Relaxed surfaces of NaSr2Li3Cd12 (P-6m2)

Miller indices refer to the conventional cell with roughly a = 5.9 Å, c = 14.1 Å. A slab's termination, or an adsorbate's site, needn't be the most stable one. Unless it was free, the lattice is the bulk crystal's, which may come from another functional.

A (10-10) slab (36 Cd, 9 Li, 3 Na and 6 Sr atoms), relaxed in r2SCAN with the first 18 atoms held:
54
Lattice="5.9284 0 0 0 14.2316 0 0 0 29.118" pbc="T T F"
Li 0 0 12.834
Li 0 4.749 12.834
Li 0 9.482 12.834
Cd 1.463 2.367 13.679
Cd 4.466 2.367 13.679
Cd 1.459 7.116 13.676
Cd 4.47 7.116 13.676
Cd 1.463 11.864 13.679
Cd 4.466 11.864 13.679
Cd 2.964 0 14.546
Cd 2.964 4.746 14.546
Cd 2.964 9.486 14.546
Na 0 0 16.257
Cd 2.964 2.367 16.279
Sr 0 4.762 16.257
Cd 2.964 7.116 16.284
Sr 0 9.47 16.257
Cd 2.964 11.864 16.279
Li 2.964 4.723 7.683
Li 2.964 9.509 7.683
Li 2.964 0 7.803
Cd 1.555 2.354 8.679
Cd 4.373 2.354 8.679
Cd 1.559 7.116 8.668
Cd 4.37 7.116 8.668
Cd 1.555 11.877 8.679
Cd 4.373 11.877 8.679
Cd 0 4.745 9.221
Cd 0 9.487 9.221
Cd 0 0 9.303
Sr 2.964 4.746 11.093
Sr 2.964 9.486 11.093
Na 2.964 0 11.183
Cd 0 2.378 11.178
Cd 0 7.116 11.173
Cd 0 11.854 11.178
Li 2.964 0 17.933
Li 2.964 4.754 17.981
Li 2.964 9.477 17.981
Cd 1.533 2.372 18.831
Cd 4.395 2.372 18.831
Cd 1.533 7.116 18.843
Cd 4.396 7.116 18.843
Cd 1.533 11.859 18.831
Cd 4.395 11.859 18.831
Cd 0 0 19.629
Cd 0 4.764 19.652
Cd 0 9.468 19.652
Na 2.964 0 21.147
Cd 0 2.39 21.409
Sr 2.964 4.786 21.375
Sr 2.964 9.445 21.375
Cd 0 11.841 21.409
Cd 0 7.116 21.506

A (10-10) slab (36 Cd, 9 Li, 3 Na and 6 Sr atoms), relaxed in r2SCAN with the first 18 atoms held:
54
Lattice="5.9284 0 0 0 14.2316 0 0 0 29.0912" pbc="T T F"
Na 2.964 0 12.834
Sr 2.964 4.762 12.834
Sr 2.964 9.47 12.834
Cd 0 2.367 12.857
Cd 0 7.116 12.861
Cd 0 11.864 12.857
Li 0 0 14.546
Li 0 4.749 14.546
Li 0 9.482 14.546
Cd 1.463 2.367 15.39
Cd 4.466 2.367 15.39
Cd 1.459 7.116 15.388
Cd 4.47 7.116 15.388
Cd 1.463 11.864 15.39
Cd 4.466 11.864 15.39
Cd 2.964 0 16.257
Cd 2.964 4.746 16.257
Cd 2.964 9.486 16.257
Cd 2.964 2.659 7.698
Sr 0 4.826 7.719
Cd 2.964 7.116 7.688
Sr 0 9.405 7.719
Cd 2.964 11.573 7.698
Na 0 0 7.96
Li 2.964 0 9.519
Li 2.964 4.794 9.519
Li 2.964 9.437 9.519
Cd 1.487 2.365 10.207
Cd 4.441 2.365 10.207
Cd 1.488 7.116 10.231
Cd 4.441 7.116 10.231
Cd 1.487 11.866 10.207
Cd 4.441 11.866 10.207
Cd 0 4.739 11.124
Cd 0 9.493 11.124
Cd 0 0 11.174
Na 0 0 17.808
Cd 2.964 2.398 18.018
Sr 0 4.741 17.958
Cd 2.964 7.116 18.031
Sr 0 9.49 17.958
Cd 2.964 11.833 18.018
Li 2.964 0 19.835
Li 2.964 4.744 20.04
Li 2.964 9.488 20.04
Cd 1.48 2.362 20.534
Cd 4.449 2.362 20.534
Cd 1.461 7.116 20.522
Cd 4.468 7.116 20.522
Cd 1.48 11.869 20.534
Cd 4.449 11.869 20.534
Cd 0 0 21.082
Cd 0 4.737 21.239
Cd 0 9.495 21.239

A (10-11) slab (36 Cd, 9 Li, 3 Na and 6 Sr atoms), relaxed in r2SCAN with the first 23 atoms held:
54
Lattice="5.9284 0 0 2.9642 15.1294 0 0 0 29.9012" pbc="T T F"
Cd 2.964 1.56 12.543
Cd 1.459 4.085 12.53
Cd 4.47 4.085 12.53
Li 5.928 6.597 12.54
Na 2.964 11.645 12.542
Cd 5.928 13.864 13.367
Cd 4.466 8.551 14.143
Cd 7.391 8.551 14.143
Sr 5.928 0.995 14.158
Cd 2.964 6.019 14.151
Li 5.928 11.064 14.152
Cd 2.964 3.2 14.982
Cd 4.466 13.004 15.75
Cd 7.391 13.004 15.75
Li 2.964 0.402 15.764
Sr 5.928 5.423 15.756
Cd 2.964 10.483 15.762
Cd 2.964 7.668 16.589
Cd 1.505 2.342 17.359
Cd 4.423 2.342 17.359
Li 2.964 4.854 17.37
Na 5.928 9.903 17.372
Cd 2.964 14.947 17.372
Cd 5.928 3.321 7.609
Li 2.964 8.382 7.661
Cd 1.561 5.739 7.774
Cd 4.367 5.739 7.774
Cd 5.928 0.69 8.593
Cd 5.928 7.829 9.095
Sr 2.964 2.706 9.247
Li 2.964 12.796 9.302
Cd 4.37 10.253 9.443
Cd 7.487 10.253 9.443
Cd 5.928 4.939 10.194
Sr 2.964 7.127 10.852
Cd 5.928 12.258 10.86
Cd 4.425 14.755 10.893
Cd 7.432 14.755 10.893
Li 5.928 2.162 11.061
Cd 5.928 9.361 11.771
Cd 2.964 12.176 18.259
Li 2.964 9.356 18.948
Cd 5.928 4.239 18.979
Cd 1.527 6.79 18.956
Cd 4.401 6.79 18.956
Sr 5.928 14.324 18.981
Cd 5.928 1.396 19.924
Sr 2.964 3.596 20.549
Cd 5.928 8.802 20.501
Cd 4.487 11.308 20.607
Cd 7.37 11.308 20.607
Li 2.964 13.805 20.869
Cd 5.928 5.952 21.39
Na 2.964 8.115 21.835

A (20-21) slab (60 Cd, 15 Li, 5 Na and 10 Sr atoms), relaxed in r2SCAN with the first 39 atoms held:
90
Lattice="5.9284 0 0 2.9642 28.9226 0 0 0 29.7168" pbc="T T F"
Cd 1.463 0.965 12.321
Cd 4.466 0.965 12.321
Cd 5.928 15.42 12.354
Li 5.928 8.117 12.753
Sr 2.964 17.781 12.757
Cd 5.928 27.404 12.754
Cd 1.459 5.638 13.161
Cd 4.47 5.638 13.161
Cd 5.928 20.092 13.201
Cd 2.964 3.151 13.596
Li 5.928 12.79 13.596
Sr 2.964 22.413 13.592
Cd 1.463 10.311 14.006
Cd 4.466 10.311 14.006
Cd 5.928 24.766 14.04
Cd 2.964 7.816 14.437
Li 5.928 17.464 14.439
Na 2.964 27.1 14.438
Cd 4.466 14.97 14.847
Cd 7.391 14.97 14.847
Cd 2.964 0.503 14.88
Sr 5.928 2.864 15.283
Cd 2.964 12.487 15.28
Li 5.928 22.122 15.279
Cd 2.964 5.175 15.727
Cd 4.47 19.644 15.688
Cd 7.387 19.644 15.688
Sr 5.928 7.496 16.119
Cd 2.964 17.157 16.122
Li 5.928 26.796 16.122
Cd 4.466 24.316 16.533
Cd 7.391 24.316 16.533
Cd 2.964 9.849 16.566
Li 2.964 2.547 16.965
Na 5.928 12.183 16.964
Cd 2.964 21.822 16.964
Cd 1.502 0.053 17.373
Cd 4.427 0.053 17.373
Cd 2.964 14.509 17.406
Li 2.964 9.035 7.66
Cd 1.563 6.454 8.224
Cd 4.365 6.454 8.224
Cd 5.928 4.042 8.457
Li 2.964 13.671 8.632
Cd 5.928 8.748 9.149
Cd 1.555 11.195 9.069
Cd 4.373 11.195 9.069
Li 2.964 18.358 9.354
Cd 5.928 1.617 9.879
Cd 4.368 15.841 9.91
Cd 7.488 15.841 9.91
Cd 5.928 13.403 10.108
Sr 2.964 3.705 10.155
Li 2.964 23.071 10.18
Cd 5.928 6.096 10.729
Cd 4.378 20.542 10.721
Cd 7.479 20.542 10.721
Cd 5.928 18.104 10.87
Sr 2.964 8.365 11.005
Li 2.964 27.7 11.038
Cd 5.928 10.719 11.533
Cd 4.363 25.217 11.616
Cd 7.494 25.217 11.616
Cd 5.928 22.775 11.695
Li 5.928 3.494 12.031
Na 2.964 13.067 11.973
Li 2.964 7.188 17.798
Sr 5.928 16.816 17.796
Cd 2.964 26.497 17.793
Cd 1.53 4.723 18.244
Cd 4.398 4.723 18.244
Cd 2.964 19.157 18.353
Cd 5.928 2.265 18.637
Li 2.964 11.9 18.609
Sr 5.928 21.436 18.627
Cd 1.528 9.389 19.039
Cd 4.4 9.389 19.039
Cd 2.964 23.838 19.109
Na 5.928 26.214 19.277
Cd 5.928 6.894 19.474
Li 2.964 16.61 19.726
Cd 4.49 14.117 19.883
Cd 7.367 14.117 19.883
Cd 2.964 28.545 19.959
Cd 5.928 11.629 20.229
Sr 2.964 1.979 20.342
Cd 5.928 4.251 20.879
Sr 2.964 6.558 21.144
Cd 5.928 8.967 21.585
Na 2.964 11.171 21.666

A (10-13) slab (36 Cd, 9 Li, 3 Na and 6 Sr atoms), relaxed in r2SCAN with the first 18 atoms held:
54
Lattice="5.9284 0 0 2.9642 20.9709 0 0 0 24.7086" pbc="T T F"
Li 2.964 5.178 11.184
Li 5.928 12.172 11.188
Li 2.964 19.166 11.192
Cd 5.928 1.038 11.787
Cd 2.964 8.035 11.787
Cd 5.928 15.019 11.781
Cd 5.928 3.924 12.348
Cd 2.964 10.915 12.35
Cd 5.928 17.906 12.351
Sr 2.964 2.655 13.498
Cd 1.502 6.174 13.507
Cd 4.427 6.174 13.507
Na 5.928 9.658 13.511
Cd 4.466 13.158 13.5
Cd 7.391 13.158 13.5
Sr 2.964 16.661 13.524
Cd 4.423 20.153 13.502
Cd 7.434 20.153 13.502
Li 2.962 2.112 7.632
Li 5.926 9.072 7.634
Li 2.967 15.78 7.794
Cd 2.97 5.128 8.401
Cd 5.933 12.097 8.356
Cd 2.973 19.049 8.386
Cd 5.927 0.865 8.706
Cd 2.966 7.898 8.673
Cd 5.929 14.831 8.79
Cd 1.51 3.014 9.939
Cd 4.418 3.016 9.938
Cd 1.456 10.009 9.943
Cd 4.474 10.008 9.944
Cd 4.418 17.003 9.956
Cd 7.439 17.004 9.954
Sr 5.93 6.595 10.149
Sr 5.929 20.546 10.141
Na 2.964 13.598 10.33
Li 5.928 1.35 14.649
Li 2.961 8.374 14.689
Li 5.928 15.335 14.685
Cd 2.961 11.238 15.326
Cd 5.927 18.2 15.349
Cd 5.924 4.25 15.35
Cd 5.932 7.143 15.834
Cd 2.965 14.106 15.839
Cd 2.967 0.096 15.858
Na 2.965 5.559 16.674
Cd 1.491 2.309 16.89
Cd 4.435 2.313 16.891
Cd 1.441 9.378 16.919
Cd 4.488 9.379 16.919
Sr 5.928 12.679 16.856
Sr 2.965 19.624 16.873
Cd 4.429 16.301 16.957
Cd 7.426 16.297 16.957

A (11-23) slab (60 Cd, 15 Li, 5 Na and 10 Sr atoms), relaxed in r2SCAN with the first 21 atoms held:
90
Lattice="10.2684 0 0 5.1342 16.7815 0 0 0 27.9667" pbc="T T F"
Cd 10.242 1.322 12.725
Cd 5.112 6.92 12.728
Cd 10.246 12.506 12.723
Cd 2.58 0.525 14.002
Cd 7.715 0.549 13.962
Cd 1.711 3.332 13.981
Sr 5.134 3.318 13.972
Li 8.557 3.329 13.979
Cd 2.578 6.145 13.968
Cd 7.713 6.124 14.001
Li 3.423 8.928 13.982
Cd 6.846 8.928 13.982
Na 10.268 8.928 13.982
Cd 7.713 11.731 13.963
Cd 12.847 11.71 13.996
Sr 5.134 14.537 13.992
Li 8.557 14.526 13.985
Cd 11.98 14.523 13.983
Cd 10.246 5.349 15.241
Cd 5.112 10.935 15.237
Cd 10.242 16.533 15.239
Cd 5.201 9.934 8.102
Li 3.734 0.968 8.638
Li 8.912 6.495 8.606
Cd 12.9 9.235 8.898
Cd 7.782 9.296 8.901
Li 13.793 12.121 8.905
Cd 6.794 0.978 8.955
Sr 10.286 1.067 9.023
Cd 2.451 3.763 9.003
Cd 7.879 3.754 8.974
Cd 11.928 6.449 8.979
Sr 5.155 6.537 8.965
Cd 7.825 14.989 8.988
Cd 12.711 15.058 9.044
Cd 6.819 12.096 9.064
Na 10.2 12.275 9.231
Cd 5.075 2.973 10.142
Cd 10.271 8.563 10.085
Cd 5.069 14.2 10.075
Cd 2.597 2.105 11.39
Cd 7.752 7.697 11.369
Cd 11.984 10.521 11.439
Cd 12.851 13.318 11.391
Cd 7.725 2.111 11.528
Li 3.451 4.942 11.506
Cd 6.8 4.911 11.478
Sr 10.235 4.926 11.48
Cd 2.567 7.711 11.522
Li 8.557 10.498 11.479
Cd 7.719 13.307 11.527
Cd 6.781 16.096 11.518
Li 13.734 16.135 11.543
Sr 10.24 16.166 11.485
Na 5.107 10.646 11.673
Na 5.112 7.221 16.293
Li 3.466 1.714 16.423
Cd 7.713 4.541 16.419
Sr 10.241 12.88 16.43
Cd 6.791 1.745 16.451
Sr 10.238 1.692 16.467
Cd 2.595 4.544 16.545
Li 8.547 7.348 16.464
Cd 12.002 7.332 16.516
Cd 12.844 10.152 16.456
Cd 6.809 12.941 16.503
Li 13.712 12.933 16.497
Cd 7.726 15.72 16.457
Cd 7.733 10.149 16.589
Cd 12.878 15.731 16.592
Cd 5.074 3.683 17.848
Cd 10.271 9.245 17.846
Cd 5.116 14.88 17.877
Na 10.211 5.591 18.726
Cd 2.43 2.852 18.9
Cd 6.834 5.758 18.892
Cd 1.661 0.158 18.982
Sr 5.166 0.162 19.012
Cd 7.856 2.894 18.954
Li 3.507 5.742 19.039
Cd 7.752 8.537 19.027
Sr 5.13 11.317 19.018
Cd 11.921 11.38 19.005
Cd 2.639 8.625 19.058
Cd 7.736 14.114 19.078
Cd 12.923 14.14 19.081
Li 8.794 11.263 19.255
Li 8.912 0.149 19.379
Cd 5.191 7.895 19.88
Cd 10.342 13.625 19.946

A (11-20) slab (48 Cd, 12 Li, 4 Na and 8 Sr atoms), relaxed in r2SCAN with the first 36 atoms held:
72
Lattice="10.2684 0 0 0 14.2316 0 0 0 25.798" pbc="T T F"
Cd 2.578 2.367 10.707
Cd 7.713 2.367 10.668
Cd 2.58 7.116 10.711
Cd 7.715 7.116 10.664
Cd 2.578 11.864 10.707
Cd 7.713 11.864 10.668
Na 0 0 12.17
Li 3.423 0 12.17
Cd 6.846 0 12.17
Cd 5.112 2.367 12.17
Li 3.423 4.749 12.17
Cd 6.846 4.746 12.17
Sr 0 4.762 12.17
Cd 5.107 7.116 12.17
Sr 0 9.47 12.17
Li 3.423 9.482 12.17
Cd 6.846 9.486 12.17
Cd 5.112 11.864 12.17
Cd 2.578 2.367 13.632
Cd 2.58 7.116 13.628
Cd 2.578 11.864 13.632
Cd 7.713 2.367 13.671
Cd 7.715 7.116 13.675
Cd 7.713 11.864 13.671
Cd 1.711 0 15.134
Na 5.134 0 15.134
Li 8.557 0 15.134
Cd 10.246 2.367 15.134
Cd 1.711 4.746 15.134
Li 8.557 4.749 15.134
Sr 5.134 4.762 15.134
Cd 10.242 7.116 15.134
Cd 1.711 9.486 15.134
Sr 5.134 9.47 15.134
Li 8.557 9.482 15.134
Cd 10.246 11.864 15.134
Cd 2.662 7.116 7.77
Cd 7.589 7.116 7.826
Cd 3.447 2.206 7.923
Cd 3.447 12.026 7.923
Cd 6.411 1.97 8.03
Cd 6.411 12.262 8.03
Li 8.721 4.554 8.964
Li 8.721 9.677 8.964
Cd 1.742 0 9.053
Li 8.489 0 9.105
Cd 1.62 4.642 9.077
Sr 5.086 4.955 9.137
Sr 5.086 9.277 9.137
Cd 1.62 9.59 9.077
Cd 10.234 7.116 9.236
Cd 0.002 2.228 9.489
Cd 0.002 12.003 9.489
Na 4.922 0 9.738
Cd 2.464 2.387 16.803
Cd 7.897 2.393 16.76
Cd 7.882 7.116 16.785
Cd 2.464 11.845 16.803
Cd 7.897 11.839 16.76
Cd 2.431 7.116 16.911
Cd 6.751 0 17.791
Na 10.177 0 17.777
Cd 5.147 2.339 17.766
Cd 5.149 7.116 17.787
Cd 5.147 11.893 17.766
Li 3.547 0 17.997
Cd 6.753 4.74 17.971
Sr 10.244 4.757 17.966
Cd 6.753 9.491 17.971
Sr 10.244 9.475 17.966
Li 3.621 4.734 18.174
Li 3.621 9.498 18.174

A (20-23) slab (60 Cd, 15 Li, 5 Na and 10 Sr atoms), relaxed in r2SCAN with the first 33 atoms held:
90
Lattice="5.9284 0 0 2.9642 32.3634 0 0 0 25.9455" pbc="T T F"
Sr 2.964 5.885 11.455
Sr 5.928 16.705 11.472
Na 2.964 27.476 11.464
Cd 2.964 0.101 12.217
Cd 5.928 10.888 12.216
Cd 2.964 21.674 12.215
Cd 1.459 2.599 12.581
Cd 4.47 2.599 12.581
Cd 5.928 7.98 12.615
Cd 1.502 13.382 12.58
Cd 4.427 13.382 12.58
Cd 2.964 18.762 12.616
Cd 4.466 24.178 12.585
Cd 7.391 24.178 12.585
Cd 5.928 29.548 12.61
Li 5.928 5.082 12.966
Li 2.964 15.879 12.971
Li 5.928 26.662 12.969
Na 2.964 10.073 13.721
Sr 5.928 20.845 13.713
Sr 2.964 31.665 13.73
Cd 2.964 4.27 14.473
Cd 5.928 15.061 14.475
Cd 2.964 25.847 14.474
Cd 1.463 6.775 14.843
Cd 4.466 6.775 14.843
Cd 4.423 17.559 14.838
Cd 7.434 17.559 14.838
Cd 4.466 28.342 14.838
Cd 7.391 28.342 14.838
Cd 2.964 1.359 14.874
Cd 5.928 12.144 14.868
Cd 2.964 22.94 14.872
Cd 5.928 2.611 7.633
Cd 5.928 24.204 7.585
Cd 2.964 13.379 7.718
Cd 1.564 4.982 8.143
Cd 4.364 4.982 8.143
Cd 4.36 26.577 8.145
Cd 7.497 26.577 8.145
Cd 4.534 15.758 8.183
Cd 7.323 15.758 8.183
Cd 5.928 21.484 8.211
Cd 2.964 32.238 8.228
Li 2.964 7.579 8.341
Cd 2.964 10.683 8.267
Li 5.928 18.37 8.319
Li 2.964 29.141 8.375
Sr 2.964 1.778 9.182
Sr 2.964 23.352 9.164
Na 5.928 12.639 9.361
Cd 5.928 6.805 9.8
Cd 2.964 17.615 9.821
Cd 5.928 28.327 9.916
Cd 1.512 9.208 10.335
Cd 4.416 9.208 10.335
Cd 4.478 20.032 10.291
Cd 7.379 20.032 10.291
Cd 4.425 30.799 10.294
Cd 7.432 30.799 10.294
Cd 5.928 3.832 10.416
Cd 2.964 14.621 10.436
Cd 5.928 25.371 10.392
Li 5.928 0.928 10.855
Li 2.964 11.654 10.926
Li 5.928 22.498 10.866
Li 5.928 9.272 15.179
Li 2.964 20.013 15.178
Li 5.928 30.799 15.211
Na 5.928 24.848 15.809
Sr 5.928 3.359 15.941
Sr 2.964 14.146 15.916
Cd 2.964 8.446 16.714
Cd 5.928 19.204 16.79
Cd 2.964 30.02 16.787
Cd 1.466 0.109 17.106
Cd 4.462 0.109 17.106
Cd 1.525 10.934 17.079
Cd 4.404 10.934 17.079
Cd 4.46 21.671 17.069
Cd 7.397 21.671 17.069
Cd 2.964 5.456 17.175
Cd 5.928 16.241 17.211
Cd 2.964 27.088 17.192
Li 2.964 24.248 17.498
Li 2.964 2.56 17.703
Li 5.928 13.39 17.698
Na 5.928 7.579 17.873
Sr 2.964 18.157 18.034
Sr 5.928 28.94 18.014

A (21-30) slab (72 Cd, 18 Li, 6 Na and 12 Sr atoms), relaxed in r2SCAN with the first 42 atoms held:
108
Lattice="14.2316 0 0 0 15.6852 0 0 0 26.3964" pbc="T T F"
Na 0 11.204 10.934
Sr 4.762 11.204 10.934
Sr 9.47 11.204 10.934
Li 0 7.843 11.581
Li 4.749 7.843 11.581
Li 9.482 7.843 11.581
Cd 2.367 6.184 11.9
Cd 7.116 6.188 11.899
Cd 11.864 6.184 11.9
Cd 2.367 13.997 11.926
Cd 7.116 13.996 11.93
Cd 11.864 13.997 11.926
Cd 0 4.481 12.228
Cd 4.746 4.481 12.228
Cd 9.486 4.481 12.228
Na 0 1.12 12.875
Sr 4.762 1.12 12.875
Sr 9.47 1.12 12.875
Cd 2.367 8.948 12.858
Cd 7.116 8.945 12.855
Cd 11.864 8.948 12.858
Li 0 13.444 13.522
Li 4.749 13.444 13.522
Li 9.482 13.444 13.522
Cd 2.367 11.786 13.841
Cd 7.116 11.79 13.84
Cd 11.864 11.786 13.841
Cd 2.367 3.914 13.866
Cd 7.116 3.913 13.87
Cd 11.864 3.914 13.866
Cd 0 10.083 14.168
Cd 4.746 10.083 14.168
Cd 9.486 10.083 14.168
Na 0 6.722 14.815
Sr 4.762 6.722 14.815
Sr 9.47 6.722 14.815
Cd 7.116 14.547 14.795
Cd 2.367 14.55 14.798
Cd 11.864 14.55 14.798
Li 0 3.361 15.462
Li 4.749 3.361 15.462
Li 9.482 3.361 15.462
Li 4.725 12.279 7.676
Li 9.506 12.279 7.676
Li 0 12.231 7.769
Cd 2.37 3.124 8.122
Cd 7.116 3.069 8.125
Cd 11.862 3.124 8.122
Cd 2.36 10.624 8.237
Cd 7.116 10.625 8.232
Cd 11.871 10.624 8.237
Cd 4.749 9.06 8.454
Cd 9.483 9.06 8.454
Cd 0 9.103 8.6
Sr 4.756 5.615 8.978
Sr 9.476 5.615 8.978
Cd 2.36 13.325 9.038
Cd 7.116 13.337 9.037
Cd 11.872 13.325 9.038
Na 0 5.668 9.179
Li 4.715 2.003 9.506
Li 9.517 2.003 9.506
Li 0 2.103 9.723
Cd 2.386 8.176 9.855
Cd 7.116 8.197 9.854
Cd 11.845 8.176 9.855
Cd 2.343 0.555 10.05
Cd 7.116 0.564 9.977
Cd 11.888 0.555 10.05
Cd 4.743 14.597 10.094
Cd 9.488 14.597 10.094
Cd 0 14.56 10.151
Cd 2.372 3.28 10.99
Cd 7.116 3.292 10.959
Cd 11.859 3.28 10.99
Cd 7.116 1.707 15.721
Cd 2.384 1.626 15.824
Cd 11.848 1.626 15.824
Cd 7.116 9.422 15.789
Cd 2.408 9.672 16.014
Cd 11.823 9.672 16.014
Cd 4.739 15.592 16.039
Cd 9.492 15.592 16.039
Na 0 12.513 16.1
Cd 0 15.656 16.093
Sr 4.885 12.353 16.877
Sr 9.347 12.353 16.877
Cd 2.404 4.202 16.982
Cd 11.827 4.202 16.982
Cd 7.116 4.258 17.021
Cd 2.28 7.115 17.303
Cd 11.952 7.115 17.303
Li 0 9.003 17.551
Cd 0 5.508 17.727
Cd 7.116 7.168 17.672
Li 4.595 8.709 17.714
Li 9.637 8.709 17.714
Cd 2.261 14.525 17.766
Cd 11.97 14.525 17.766
Cd 7.116 15.157 17.821
Cd 4.723 5.578 17.912
Cd 9.509 5.578 17.912
Na 0 2.167 18.347
Cd 1.718 11.574 18.25
Cd 12.514 11.574 18.25
Sr 4.749 2.015 18.535
Sr 9.483 2.015 18.535
Cd 7.116 10.084 18.532
